Relaxed structures from a DFT study of C on Si's site next to Hf on Si's site in Si3N4 (P63/m)

They can include metastable forms, forms that only their symmetry keeps from distorting, and reference structures, such as a clean host or a free molecule. Many lattices were held, and may come from another functional. Learned potentials proposed many of the starting structures, and made any amorphous part.

A supercell with the defect (1 C, 1 Hf, 48 N and 34 Si atoms, charge -1, net moment 1 μB), relaxed in r2SCAN:
84
Lattice="3.8027 -6.5865 -5.8122 3.8027 6.5865 -5.8122 7.6055 0 5.8122" pbc="T T T"
N 6.26 -1.983 -9.478
N 6.577 2.147 -9.522
Si 10.017 -1.137 -8.122
Si 7.37 2.614 -8.071
Si 5.414 -1.536 -8.025
N 6.454 2.086 -6.771
Si 7.833 -2.638 -6.561
N 10 -0.198 -6.616
Si 5.096 1.093 -6.599
N 6.237 -1.95 -6.549
Si 9.784 1.538 -6.538
N 5.202 -4.523 -5.099
Si 3.593 -3.9 -5.111
N 3.804 -2.187 -5.06
N 11.423 -2.165 -5.097
N 8.62 -2.126 -5.099
Si 5.397 -1.514 -5.083
Si 13.021 -1.512 -5.103
Si 10.035 -1.122 -5.131
N 5.187 0.208 -5.081
N 12.802 0.208 -5.117
N 8.957 2.025 -5.109
Hf 7.018 3.058 -5.106
N 4.93 4.065 -5.097
N 6.218 6.425 -3.796
Si 6.035 -5.025 -3.668
N 9.992 -0.19 -3.653
Si 12.759 1.149 -3.663
Si 9.771 1.546 -3.672
Si 4.041 3.839 -3.68
N 7.63 -4.354 -3.65
N 10.399 -4.31 -3.586
Si 7.824 -2.635 -3.639
N 6.222 -1.954 -3.612
N 2.368 -0.255 -3.551
Si 5.109 1.103 -3.57
N 3.735 2.129 -3.569
N 11.391 2.199 -3.64
N 6.444 2.137 -3.416
N 7.615 4.407 -2.27
N 5.177 -4.628 -2.222
N 8.639 -2.162 -2.184
N 11.426 -2.186 -2.161
Si 10.041 -1.142 -2.189
N 12.748 0.156 -2.244
N 8.945 1.956 -2.179
N 4.814 4.428 -2.219
Si 9.219 5.086 -2.194
Si 11.208 -3.887 -2.148
N 3.789 -2.251 -2.093
Si 5.381 -1.543 -2.134
N 5.16 0.166 -2.107
Si 7.38 2.691 -2.134
Si 2.405 -1.184 -2.043
N 7.598 -4.383 -0.754
N 11.332 2.126 -0.78
Si 8.974 -5.42 -0.741
N 10.375 -4.391 -0.729
Si 7.84 -2.677 -0.726
N 6.277 -1.942 -0.709
N 9.972 -0.233 -0.702
Si 5.231 1.218 -0.716
Si 9.761 1.484 -0.725
Si 2.234 1.55 -0.706
N 3.827 2.227 -0.717
N 6.591 2.274 -0.683
Si 11.631 3.834 -0.692
N 10.051 4.613 -0.734
N 2.402 -0.177 -0.577
N 8.636 -2.195 0.74
N 3.875 -1.615 0.716
Si 5.544 -1.336 0.736
C 2.972 -0.572 0.72
N 5.497 0.367 0.746
Si 10.02 -1.165 0.771
N 8.946 1.926 0.753
Si 7.403 2.709 0.764
Si 7.835 -2.682 2.201
N 6.279 -1.929 2.183
Si 5.235 1.23 2.194
Si 9.776 1.468 2.213
N 5.234 0.229 3.615
N 8.622 -2.206 3.667
N 8.961 1.944 3.666

A supercell with the defect (1 C, 1 Hf, 48 N and 34 Si atoms, charge -1, net moment 1 μB), relaxed in HSE06:
84
Lattice="3.8027 -6.5865 -5.8122 3.8027 6.5865 -5.8122 7.6055 0 5.8122" pbc="T T T"
N 6.259 -1.986 -9.478
N 6.575 2.151 -9.522
Si 10.019 -1.135 -8.124
Si 7.368 2.616 -8.071
Si 5.415 -1.538 -8.026
N 6.451 2.092 -6.769
Si 7.835 -2.638 -6.561
N 10.003 -0.197 -6.618
Si 5.095 1.093 -6.599
N 6.238 -1.952 -6.549
Si 9.784 1.54 -6.538
N 5.201 -4.523 -5.098
Si 3.591 -3.898 -5.111
N 3.804 -2.186 -5.061
N 11.423 -2.165 -5.099
N 8.622 -2.126 -5.099
Si 5.397 -1.515 -5.084
Si 13.021 -1.513 -5.104
Si 10.038 -1.121 -5.132
N 5.187 0.207 -5.08
N 12.804 0.207 -5.115
N 8.956 2.025 -5.108
Hf 7.015 3.059 -5.106
N 4.926 4.063 -5.097
N 6.226 6.426 -3.8
Si 6.036 -5.024 -3.668
N 9.995 -0.189 -3.654
Si 12.758 1.149 -3.662
Si 9.772 1.548 -3.672
Si 4.041 3.836 -3.678
N 7.631 -4.353 -3.649
N 10.4 -4.314 -3.587
Si 7.826 -2.635 -3.639
N 6.223 -1.954 -3.613
Si 5.108 1.103 -3.569
N 3.734 2.127 -3.567
N 11.391 2.201 -3.639
N 2.368 -0.255 -3.549
N 6.44 2.142 -3.418
N 7.614 4.407 -2.272
N 5.175 -4.63 -2.222
N 8.64 -2.161 -2.183
N 11.426 -2.187 -2.162
Si 10.043 -1.142 -2.19
N 12.751 0.155 -2.243
N 8.944 1.956 -2.18
N 4.814 4.431 -2.22
Si 9.218 5.084 -2.195
Si 11.207 -3.887 -2.148
N 3.79 -2.25 -2.092
Si 5.382 -1.544 -2.135
N 5.162 0.166 -2.107
Si 7.378 2.691 -2.134
Si 2.408 -1.183 -2.04
N 7.598 -4.383 -0.754
N 11.331 2.124 -0.782
Si 8.973 -5.421 -0.74
N 10.374 -4.391 -0.73
Si 7.841 -2.677 -0.726
N 6.276 -1.944 -0.709
N 9.973 -0.233 -0.703
Si 5.23 1.216 -0.715
Si 9.76 1.485 -0.725
Si 2.236 1.552 -0.704
N 3.828 2.229 -0.717
N 6.592 2.271 -0.684
Si 11.631 3.831 -0.693
N 10.05 4.611 -0.735
N 2.409 -0.176 -0.572
N 8.636 -2.193 0.741
N 3.869 -1.615 0.717
Si 5.54 -1.338 0.736
C 2.973 -0.567 0.72
N 5.495 0.365 0.746
Si 10.021 -1.164 0.772
N 8.947 1.927 0.754
Si 7.403 2.709 0.763
Si 7.836 -2.681 2.202
N 6.277 -1.931 2.182
Si 5.234 1.228 2.194
Si 9.775 1.468 2.214
N 5.233 0.228 3.616
N 8.622 -2.202 3.669
N 8.961 1.945 3.668

A supercell with the defect (1 C, 1 Hf, 48 N and 34 Si atoms, charge -1, net moment 1 μB), relaxed in PBEsol:
84
Lattice="3.8027 -6.5865 -5.8122 3.8027 6.5865 -5.8122 7.6055 0 5.8122" pbc="T T T"
N 6.272 -1.992 -9.479
N 6.561 2.143 -9.521
Si 10.025 -1.121 -8.126
Si 7.356 2.614 -8.07
Si 5.424 -1.552 -8.025
N 6.446 2.081 -6.764
Si 7.851 -2.644 -6.56
N 10.005 -0.183 -6.62
Si 5.087 1.079 -6.594
N 6.248 -1.962 -6.548
Si 9.775 1.556 -6.538
N 5.192 -4.51 -5.101
Si 3.575 -3.897 -5.111
N 3.803 -2.188 -5.057
N 11.423 -2.164 -5.098
N 8.633 -2.121 -5.099
Si 5.404 -1.533 -5.082
Si 13.026 -1.525 -5.103
Si 10.046 -1.107 -5.133
N 5.181 0.191 -5.08
N 12.794 0.194 -5.116
N 8.938 2.045 -5.11
Hf 7.003 3.068 -5.108
N 4.955 4.077 -5.098
N 6.225 6.431 -3.81
Si 6.03 -5.014 -3.672
N 7.63 -4.357 -3.652
N 9.995 -0.173 -3.655
Si 12.746 1.136 -3.661
Si 9.761 1.565 -3.674
Si 4.059 3.838 -3.679
N 10.38 -4.306 -3.584
Si 7.842 -2.638 -3.639
N 6.232 -1.966 -3.611
Si 5.101 1.089 -3.573
N 3.736 2.132 -3.57
N 11.388 2.2 -3.64
N 2.377 -0.243 -3.545
N 6.435 2.135 -3.423
N 7.614 4.411 -2.274
N 5.167 -4.623 -2.225
N 8.655 -2.157 -2.184
N 11.428 -2.186 -2.159
Si 10.055 -1.126 -2.19
N 12.741 0.143 -2.242
N 8.936 1.968 -2.179
N 4.826 4.433 -2.219
Si 9.225 5.071 -2.194
Si 11.191 -3.885 -2.145
N 3.789 -2.254 -2.088
Si 5.387 -1.562 -2.134
N 5.154 0.151 -2.107
Si 7.366 2.698 -2.136
Si 2.417 -1.172 -2.037
N 7.595 -4.383 -0.756
N 11.333 2.13 -0.778
Si 8.961 -5.433 -0.741
N 10.356 -4.393 -0.728
Si 7.858 -2.679 -0.727
N 6.286 -1.958 -0.71
N 9.979 -0.219 -0.701
Si 5.225 1.204 -0.717
Si 9.755 1.5 -0.724
Si 2.23 1.56 -0.705
N 3.828 2.223 -0.717
N 6.574 2.281 -0.685
Si 11.647 3.834 -0.693
N 10.061 4.604 -0.734
N 2.407 -0.173 -0.563
N 8.65 -2.191 0.74
N 3.87 -1.607 0.714
Si 5.548 -1.354 0.736
C 2.969 -0.568 0.719
N 5.517 0.355 0.744
Si 10.031 -1.15 0.775
N 8.935 1.933 0.755
Si 7.386 2.712 0.765
Si 7.851 -2.684 2.201
N 6.286 -1.944 2.184
Si 5.227 1.215 2.192
Si 9.77 1.481 2.214
N 5.23 0.215 3.614
N 8.636 -2.202 3.667
N 8.95 1.949 3.668

A supercell with the defect (1 C, 1 Hf, 48 N and 34 Si atoms, charge -1, net moment 1 μB), relaxed in RPBE:
84
Lattice="3.8027 -6.5865 -5.8122 3.8027 6.5865 -5.8122 7.6055 0 5.8122" pbc="T T T"
N 6.272 -1.985 -9.479
N 6.567 2.137 -9.521
Si 10.021 -1.124 -8.124
Si 7.359 2.61 -8.07
Si 5.423 -1.548 -8.025
N 6.458 2.066 -6.762
Si 7.848 -2.644 -6.56
N 10 -0.187 -6.619
Si 5.089 1.08 -6.594
N 6.249 -1.957 -6.548
Si 9.776 1.551 -6.537
N 5.194 -4.511 -5.1
Si 3.579 -3.899 -5.11
N 3.803 -2.187 -5.056
N 11.423 -2.163 -5.099
N 8.627 -2.12 -5.099
Si 5.404 -1.53 -5.082
Si 13.026 -1.522 -5.103
Si 10.042 -1.11 -5.132
N 5.184 0.193 -5.079
N 12.8 0.196 -5.117
N 8.942 2.038 -5.11
Hf 7.009 3.072 -5.108
N 4.95 4.091 -5.098
N 6.203 6.427 -3.804
Si 6.029 -5.018 -3.671
N 7.631 -4.36 -3.653
N 9.99 -0.177 -3.655
Si 12.749 1.137 -3.662
Si 9.762 1.56 -3.674
Si 4.055 3.842 -3.681
N 10.383 -4.301 -3.584
Si 7.839 -2.639 -3.639
N 6.232 -1.962 -3.61
Si 5.103 1.089 -3.571
N 3.736 2.132 -3.571
N 11.389 2.198 -3.64
N 2.37 -0.246 -3.547
N 6.445 2.122 -3.424
N 7.613 4.41 -2.279
N 5.169 -4.625 -2.223
N 8.65 -2.155 -2.184
N 11.428 -2.185 -2.157
Si 10.051 -1.129 -2.189
N 12.741 0.145 -2.243
N 8.937 1.963 -2.179
N 4.821 4.434 -2.219
Si 9.225 5.073 -2.196
Si 11.195 -3.884 -2.145
N 3.787 -2.256 -2.085
Si 5.386 -1.56 -2.132
N 5.153 0.151 -2.105
Si 7.369 2.695 -2.137
Si 2.413 -1.174 -2.04
N 7.596 -4.385 -0.756
N 11.334 2.13 -0.775
Si 8.965 -5.433 -0.743
N 10.363 -4.397 -0.728
Si 7.856 -2.68 -0.727
N 6.286 -1.957 -0.709
N 9.973 -0.222 -0.701
Si 5.229 1.205 -0.717
Si 9.755 1.497 -0.724
Si 2.227 1.556 -0.706
N 3.827 2.221 -0.717
N 6.575 2.285 -0.686
Si 11.644 3.837 -0.691
N 10.06 4.609 -0.734
N 2.384 -0.176 -0.57
N 8.647 -2.191 0.74
N 3.877 -1.595 0.713
Si 5.555 -1.347 0.736
C 2.976 -0.55 0.719
N 5.543 0.36 0.744
Si 10.027 -1.152 0.773
N 8.933 1.928 0.754
Si 7.389 2.712 0.764
Si 7.849 -2.686 2.201
N 6.286 -1.943 2.183
Si 5.234 1.217 2.191
Si 9.77 1.478 2.213
N 5.235 0.216 3.613
N 8.632 -2.201 3.667
N 8.949 1.946 3.666
